Relaxed structures: Im-3 IrAs3(100) on Pm-3m SrTiO3(100)

1 cell of IrAs3(100) on 5 of SrTiO3(100), with [010] along [012]; the film is strained by +2.7% and +2.7% in the plane and −1.1% along its normal. The learned potential PET-MAD placed the film on the substrate, for up to three pairs of terminations. DFT then relaxed up to 6 Å on each side of the interface, with the rest of the substrate held and the rest of the film rigid, and the same atoms of each slab alone.

The interface (72 As, 24 Ir, 75 O, 25 Sr and 25 Ti atoms), relaxed in r2SCAN+rVV10:
221
Lattice="3.902 7.804 0 -7.804 3.902 0 0 0 57.6" pbc="T T F"
O -3.856 1.98 6.636
O 0.046 1.979 6.636
O -5.815 3.937 6.629
O -1.913 3.937 6.629
O -3.856 5.881 6.636
O 0.046 5.881 6.636
O -5.815 7.839 6.629
O -1.913 7.839 6.629
O 1.989 7.839 6.629
O -3.856 9.783 6.636
Ti -2.012 1.904 6.723
Ti -5.914 5.806 6.723
Ti -2.012 5.806 6.723
Ti 1.89 5.806 6.723
Ti -2.012 9.708 6.723
Sr -3.937 3.886 8.464
Sr -0.035 3.886 8.464
Sr -3.937 7.787 8.464
Sr -0.035 7.787 8.464
Sr 3.867 7.787 8.464
O -1.932 1.957 8.564
O -5.834 5.859 8.564
O -1.932 5.859 8.564
O 1.97 5.859 8.564
O -1.932 9.761 8.564
Ti -1.994 1.948 10.532
O -3.88 1.952 10.514
O 0.022 1.952 10.514
O -5.825 3.902 10.515
O -1.923 3.902 10.515
Ti -5.896 5.85 10.532
Ti -1.994 5.85 10.532
Ti 1.908 5.85 10.532
O -3.88 5.854 10.514
O 0.022 5.854 10.514
O -5.825 7.804 10.515
O -1.923 7.804 10.515
O 1.979 7.804 10.515
O -3.88 9.756 10.514
Ti -1.994 9.752 10.532
Sr 0 0 12.453
O -1.951 1.951 12.453
Sr -3.902 3.902 12.453
Sr 0 3.902 12.453
O -5.853 5.853 12.453
O -1.951 5.853 12.453
O 1.951 5.853 12.453
Sr -3.902 7.804 12.453
Sr 0 7.804 12.453
O -1.951 9.755 12.453
O -3.902 1.951 14.404
Ti -1.951 1.951 14.404
O 0 1.951 14.404
O -5.853 3.902 14.404
O -1.951 3.902 14.404
O 1.951 3.902 14.404
Ti -5.853 5.853 14.404
O -3.902 5.853 14.404
Ti -1.951 5.853 14.404
O 0 5.853 14.404
Ti 1.951 5.853 14.404
O -1.951 7.804 14.404
O 1.951 7.804 14.404
O -3.902 9.755 14.404
Ti -1.951 9.755 14.404
Sr 0 0 16.355
O -1.951 1.951 16.355
Sr -3.902 3.902 16.355
Sr 0 3.902 16.355
O -5.853 5.853 16.355
O -1.951 5.853 16.355
O 1.951 5.853 16.355
Sr -3.902 7.804 16.355
Sr 0 7.804 16.355
O -1.951 9.755 16.355
O -3.902 1.951 18.306
Ti -1.951 1.951 18.306
O 0 1.951 18.306
O -5.853 3.902 18.306
O -1.951 3.902 18.306
O 1.951 3.902 18.306
Ti -5.853 5.853 18.306
O -3.902 5.853 18.306
Ti -1.951 5.853 18.306
O 0 5.853 18.306
Ti 1.951 5.853 18.306
O -1.951 7.804 18.306
O 1.951 7.804 18.306
O -3.902 9.755 18.306
Ti -1.951 9.755 18.306
O -1.901 2.02 20.238
Sr -3.9 3.839 20.225
Sr 0 3.907 20.241
O 1.927 5.828 20.207
Sr 0.028 7.827 20.241
Sr 3.881 7.786 20.242
Sr -3.916 7.853 20.222
O -1.971 9.81 20.225
O -5.81 5.827 20.304
O -2.033 5.792 20.289
O -2.002 7.8 22.113
O 1.971 7.805 22.098
O -0.007 9.747 22.121
Ti -1.976 5.848 22.178
Ti -5.825 5.86 22.187
O -0.051 5.865 22.174
Ti 1.938 5.854 22.24
O -5.841 7.797 22.169
Ti -1.989 9.721 22.235
O -3.917 9.77 22.173
Ti -1.918 1.928 22.286
O 0.039 1.987 22.306
O -5.887 3.939 22.316
O -1.959 3.938 22.373
O -3.911 5.832 22.405
Sr -4.007 3.578 24.008
Sr 0.034 7.819 24.008
O -2.005 1.798 24.102
Sr 0.036 3.945 24.107
O 1.877 5.856 24.058
Sr -3.875 7.953 24.114
O -1.956 9.685 24.093
Sr 3.834 7.787 24.155
O -1.821 6.215 24.305
O -5.868 6.129 24.388
As -2.447 5.282 25.778
As -5.087 5.802 26.055
As 2.806 6.056 26.98
As 0.484 7.234 27.067
As -0.899 1.674 27.594
As 0.137 3.751 27.601
Ir -1.332 5.688 27.887
Ir -5.266 7.574 27.86
Ir -3.272 1.665 28.038
Ir -7.251 3.672 28.035
As -2.892 7.452 28.648
As -3.141 4.072 28.678
As -1.761 9.681 28.682
As -5.457 5.212 28.773
As 2.119 4.841 29.982
As -0.138 5.976 30.01
As 3.264 7.153 30.009
As 1.018 8.285 30.027
As -3.096 4.055 31.188
As -5.455 5.231 31.234
As -2.906 7.411 31.273
As -1.774 9.667 31.282
Ir -3.315 1.713 32.082
Ir -7.218 3.662 32.082
Ir -1.365 5.616 32.083
Ir -5.266 7.564 32.081
As -0.952 1.553 32.88
As 0.173 3.821 32.88
As 2.748 5.996 32.944
As 0.377 7.182 32.944
As -3.753 2.906 34.182
As -6.001 4.013 34.182
As -2.586 5.263 34.182
As -4.833 6.373 34.182
As 2.747 5.997 35.42
As 0.375 7.182 35.419
As -0.953 1.555 35.482
As 0.175 3.819 35.484
Ir -3.315 1.711 36.28
Ir -7.218 3.665 36.282
Ir -1.365 5.613 36.281
Ir -5.266 7.566 36.28
As -3.105 4.045 37.143
As -5.476 5.231 37.142
As -2.903 7.406 37.079
As -1.778 9.674 37.079
As 2.1 4.857 38.381
As -0.148 5.964 38.381
As 3.267 7.214 38.381
As 1.02 8.324 38.381
As -3.106 4.046 39.618
As -5.478 5.231 39.618
As -2.904 7.407 39.681
As -1.776 9.672 39.683
Ir -3.315 1.713 40.479
Ir -7.218 3.662 40.48
Ir -1.365 5.616 40.481
Ir -5.266 7.564 40.479
As -0.952 1.553 41.277
As 0.173 3.821 41.278
As 2.748 5.996 41.342
As 0.377 7.182 41.341
As -3.753 2.906 42.58
As -6.001 4.013 42.58
As -2.586 5.263 42.58
As -4.833 6.373 42.58
As 2.747 5.997 43.817
As 0.375 7.182 43.817
As -0.953 1.555 43.88
As 0.175 3.819 43.881
Ir -3.315 1.711 44.678
Ir -7.218 3.665 44.679
Ir -1.365 5.613 44.678
Ir -5.266 7.566 44.678
As -2.903 7.406 45.476
As -1.778 9.674 45.477
As -3.119 4.045 45.578
As -5.468 5.222 45.578
As 2.117 4.886 46.726
As -0.134 6.008 46.727
As 3.263 7.201 46.744
As 1.02 8.318 46.744
As -3.136 4.067 48.089
As -5.443 5.222 48.09
As -2.906 7.412 48.087
As -1.782 9.661 48.076
Ir -1.285 5.619 48.731
Ir -5.312 7.633 48.732
Ir -3.312 1.679 48.853
Ir -7.252 3.647 48.855
As -0.916 1.64 49.205
As 0.13 3.731 49.228
As 2.635 6.025 49.593
As 0.458 7.111 49.598
As -3.984 2.781 50.996
As -5.985 3.783 51.01

The strained slab of Im-3 IrAs3(100) alone (72 As and 24 Ir atoms), relaxed in r2SCAN+rVV10:
96
Lattice="3.902 7.804 0 -7.804 3.902 0 0 0 38.4" pbc="T T F"
As -2.683 5.451 6.611
As -4.697 6.455 6.612
As 2.603 6.102 7.989
As 0.451 7.179 7.979
As -0.953 1.673 8.239
As 0.089 3.758 8.432
Ir -1.383 5.647 8.732
Ir -5.32 7.617 8.731
Ir -3.317 1.687 8.823
Ir -7.328 3.692 8.823
As -3.18 4.107 9.481
As -5.475 5.255 9.48
As -2.938 7.457 9.491
As -1.821 9.692 9.479
As 2.07 4.931 10.823
As -0.163 6.047 10.823
As 3.237 7.241 10.839
As 0.986 8.367 10.839
As -3.143 4.117 11.992
As -5.49 5.289 11.991
As -2.935 7.467 12.093
As -1.805 9.723 12.086
Ir -3.341 1.775 12.898
Ir -7.245 3.724 12.898
Ir -1.391 5.678 12.899
Ir -5.293 7.626 12.898
As -0.979 1.615 13.696
As 0.147 3.883 13.697
As 2.721 6.058 13.761
As 0.35 7.244 13.76
As -3.78 2.968 14.998
As -6.027 4.075 14.998
As -2.613 5.325 14.999
As -4.86 6.435 14.999
As 2.72 6.059 16.236
As 0.349 7.244 16.236
As -0.98 1.617 16.299
As 0.148 3.881 16.3
Ir -3.342 1.773 17.097
Ir -7.244 3.727 17.098
Ir -1.392 5.675 17.097
Ir -5.292 7.628 17.097
As -2.93 7.468 17.895
As -1.805 9.736 17.895
As -3.132 4.107 17.96
As -5.503 5.293 17.959
As 2.073 4.919 19.197
As -0.174 6.026 19.197
As 3.24 7.276 19.197
As 0.993 8.386 19.198
As -3.133 4.108 20.435
As -5.504 5.293 20.434
As -2.93 7.469 20.498
As -1.803 9.735 20.499
Ir -3.341 1.775 21.296
Ir -7.245 3.724 21.296
Ir -1.391 5.678 21.297
Ir -5.293 7.626 21.296
As -0.979 1.615 22.094
As 0.147 3.883 22.094
As 2.721 6.058 22.158
As 0.35 7.244 22.158
As -3.78 2.968 23.396
As -6.027 4.075 23.396
As -2.613 5.325 23.396
As -4.86 6.435 23.396
As 2.72 6.059 24.634
As 0.349 7.244 24.633
As -0.98 1.617 24.697
As 0.148 3.881 24.698
Ir -3.342 1.773 25.494
Ir -7.244 3.727 25.496
Ir -1.392 5.675 25.495
Ir -5.292 7.628 25.495
As -2.93 7.468 26.293
As -1.805 9.736 26.293
As -3.145 4.107 26.395
As -5.495 5.284 26.394
As 2.09 4.948 27.543
As -0.161 6.07 27.543
As 3.236 7.263 27.56
As 0.994 8.38 27.561
As -3.163 4.129 28.906
As -5.47 5.284 28.906
As -2.932 7.474 28.903
As -1.809 9.723 28.893
Ir -1.312 5.681 29.548
Ir -5.339 7.695 29.548
Ir -3.339 1.741 29.67
Ir -7.279 3.709 29.671
As -0.943 1.702 30.021
As 0.103 3.793 30.045
As 2.608 6.087 30.41
As 0.431 7.173 30.415
As -4.01 2.843 31.812
As -6.012 3.844 31.826

The interface (72 As, 24 Ir, 75 O, 25 Sr and 25 Ti atoms), relaxed in r2SCAN+rVV10:
221
Lattice="3.902 7.804 0 -7.804 3.902 0 0 0 57.6" pbc="T T F"
O -1.954 1.948 6.655
O -5.856 5.85 6.655
O -1.954 5.85 6.655
O 1.948 5.85 6.655
O -1.954 9.752 6.655
Sr -7.8 3.904 6.864
Sr -3.898 3.904 6.864
Sr 0.004 3.904 6.864
Sr -3.898 7.806 6.864
Sr 0.004 7.806 6.864
O -0.001 1.949 8.601
Ti -1.95 1.952 8.556
O -5.854 3.9 8.6
O -1.952 3.9 8.6
O 1.95 3.9 8.6
Ti -5.852 5.854 8.556
O -3.903 5.851 8.601
Ti -1.95 5.854 8.556
O -0.001 5.851 8.601
Ti 1.952 5.854 8.556
O -1.952 7.802 8.6
O 1.95 7.802 8.6
O -3.903 9.753 8.601
Ti -1.95 9.756 8.556
O -0.001 9.753 8.601
O -1.952 1.949 10.567
Sr -7.802 3.903 10.609
Sr -3.9 3.903 10.609
Sr 0.002 3.903 10.609
O -5.854 5.851 10.567
O -1.952 5.851 10.567
O 1.95 5.851 10.567
Sr -3.9 7.805 10.609
Sr 0.002 7.805 10.609
O -1.952 9.753 10.567
O -3.902 1.951 12.502
Ti -1.951 1.951 12.502
O 0 1.951 12.502
O -5.853 3.902 12.502
O -1.951 3.902 12.502
O 1.951 3.902 12.502
Ti -5.853 5.853 12.502
O -3.902 5.853 12.502
Ti -1.951 5.853 12.502
O 0 5.853 12.502
Ti 1.951 5.853 12.502
O -1.951 7.804 12.502
O 1.951 7.804 12.502
O -3.902 9.755 12.502
Ti -1.951 9.755 12.502
Sr 0 0 14.453
O -1.951 1.951 14.453
Sr -3.902 3.902 14.453
Sr 0 3.902 14.453
O -5.853 5.853 14.453
O -1.951 5.853 14.453
O 1.951 5.853 14.453
Sr -3.902 7.804 14.453
Sr 0 7.804 14.453
O -1.951 9.755 14.453
O -3.902 1.951 16.404
Ti -1.951 1.951 16.404
O 0 1.951 16.404
O -5.853 3.902 16.404
O -1.951 3.902 16.404
O 1.951 3.902 16.404
Ti -5.853 5.853 16.404
O -3.902 5.853 16.404
Ti -1.951 5.853 16.404
O 0 5.853 16.404
Ti 1.951 5.853 16.404
O -1.951 7.804 16.404
O 1.951 7.804 16.404
O -3.902 9.755 16.404
Ti -1.951 9.755 16.404
Sr 0 0 18.355
O -1.951 1.951 18.355
Sr -3.902 3.902 18.355
Sr 0 3.902 18.355
O -5.853 5.853 18.355
O -1.951 5.853 18.355
O 1.951 5.853 18.355
Sr -3.902 7.804 18.355
Sr 0 7.804 18.355
O -1.951 9.755 18.355
Ti -1.955 1.948 20.269
O -0.006 1.953 20.277
O -5.854 3.903 20.293
O -1.949 3.892 20.329
O -3.893 5.847 20.347
O 0.009 5.847 20.253
Ti -5.865 5.851 20.302
Ti -1.951 5.851 20.316
Ti 1.931 5.851 20.269
O -5.844 7.812 20.304
O -1.951 7.797 20.28
O 1.958 7.801 20.283
Ti -1.961 9.742 20.311
O 0.01 9.748 20.298
O -3.913 9.755 20.322
O -5.92 5.863 22.233
O -1.943 9.732 22.227
Sr -3.889 11.695 22.242
O -1.944 1.883 22.261
Sr -3.942 3.86 22.268
Sr 0.006 3.928 22.323
O -1.811 5.884 22.265
O 1.855 5.889 22.275
Sr -3.903 7.803 22.278
Sr -0.022 7.807 22.296
O -2.022 3.871 24.036
O -3.909 5.803 24.022
Ti -1.982 2.011 24.097
O -5.85 3.879 24.125
Ti -5.965 5.671 24.127
Ti 2.084 6.004 24.111
O -5.645 7.809 24.105
O -1.94 7.766 24.146
O -0.019 9.732 24.137
O -3.886 9.804 24.074
O -0.015 1.963 24.168
Ti -2.147 5.842 24.176
O 1.913 7.808 24.208
Ti -1.904 9.657 24.198
O 0.088 5.629 24.412
As -0.041 4.63 26.004
As -5.578 7.505 25.964
As -2.223 9.643 26.896
As -2.485 6.215 27.096
As 0.077 8.486 27.159
As -3.547 4.087 27.469
Ir -4.012 8.091 27.799
Ir -5.917 4.097 27.949
Ir -0.088 6.171 27.882
Ir -2.144 2.212 27.962
As -0.519 0.42 28.606
As 2.266 5.989 28.613
As -0.318 3.758 28.703
As -5.78 6.49 28.698
As -2.854 8.405 29.913
As -3.338 1.828 29.995
As -5.585 2.933 29.967
As -0.597 7.32 29.965
As -0.541 0.422 31.224
As -0.329 3.785 31.182
As 2.237 5.97 31.224
As -5.769 6.51 31.176
Ir -2.082 2.218 32.039
Ir -5.983 4.171 32.039
Ir -0.131 6.12 32.039
Ir -4.033 8.074 32.04
As -3.621 4.011 32.837
As -2.495 6.279 32.838
As 0.079 8.454 32.902
As -2.292 9.64 32.901
As -0.865 2.569 34.139
As 0.302 4.929 34.14
As -6.421 5.364 34.139
As -5.255 7.721 34.14
As -3.621 4.013 35.44
As -2.494 6.277 35.441
As 0.078 8.455 35.377
As -2.293 9.64 35.377
Ir -2.082 2.221 36.239
Ir -5.984 4.169 36.238
Ir -0.13 6.122 36.238
Ir -4.034 8.071 36.238
As -0.544 0.426 37.036
As 2.232 5.962 37.036
As -0.341 3.787 37.1
As -5.773 6.503 37.101
As -3.304 1.867 38.338
As -5.551 2.978 38.339
As -0.569 7.315 38.338
As -2.816 8.422 38.338
As -0.543 0.424 39.64
As -0.342 3.787 39.575
As 2.232 5.963 39.639
As -5.775 6.504 39.576
Ir -2.082 2.218 40.437
Ir -5.983 4.171 40.437
Ir -0.131 6.12 40.437
Ir -4.033 8.074 40.438
As -3.621 4.011 41.235
As -2.495 6.279 41.235
As 0.079 8.454 41.299
As -2.292 9.64 41.298
As -0.865 2.569 42.537
As 0.302 4.929 42.538
As -6.421 5.364 42.537
As -5.255 7.721 42.537
As -3.621 4.013 43.837
As -2.494 6.277 43.839
As 0.078 8.455 43.775
As -2.293 9.64 43.774
Ir -2.082 2.221 44.637
Ir -5.984 4.169 44.635
Ir -0.13 6.122 44.636
Ir -4.034 8.071 44.636
As -0.544 0.426 45.434
As 2.232 5.962 45.434
As -0.333 3.778 45.535
As -5.787 6.503 45.536
As -3.307 1.855 46.701
As -5.55 2.972 46.702
As -0.551 7.344 46.684
As -2.803 8.466 46.684
As -0.549 0.413 48.034
As -0.308 3.778 48.047
As 2.23 5.968 48.044
As -5.804 6.525 48.047
Ir -0.177 6.189 48.689
Ir -3.954 8.076 48.689
Ir -2.117 2.203 48.812
Ir -5.981 4.137 48.811
As -3.585 4.098 49.162
As -2.539 6.189 49.186
As -0.034 8.483 49.551
As -2.211 9.569 49.556
As -0.85 2.338 50.967
As -6.652 5.239 50.953
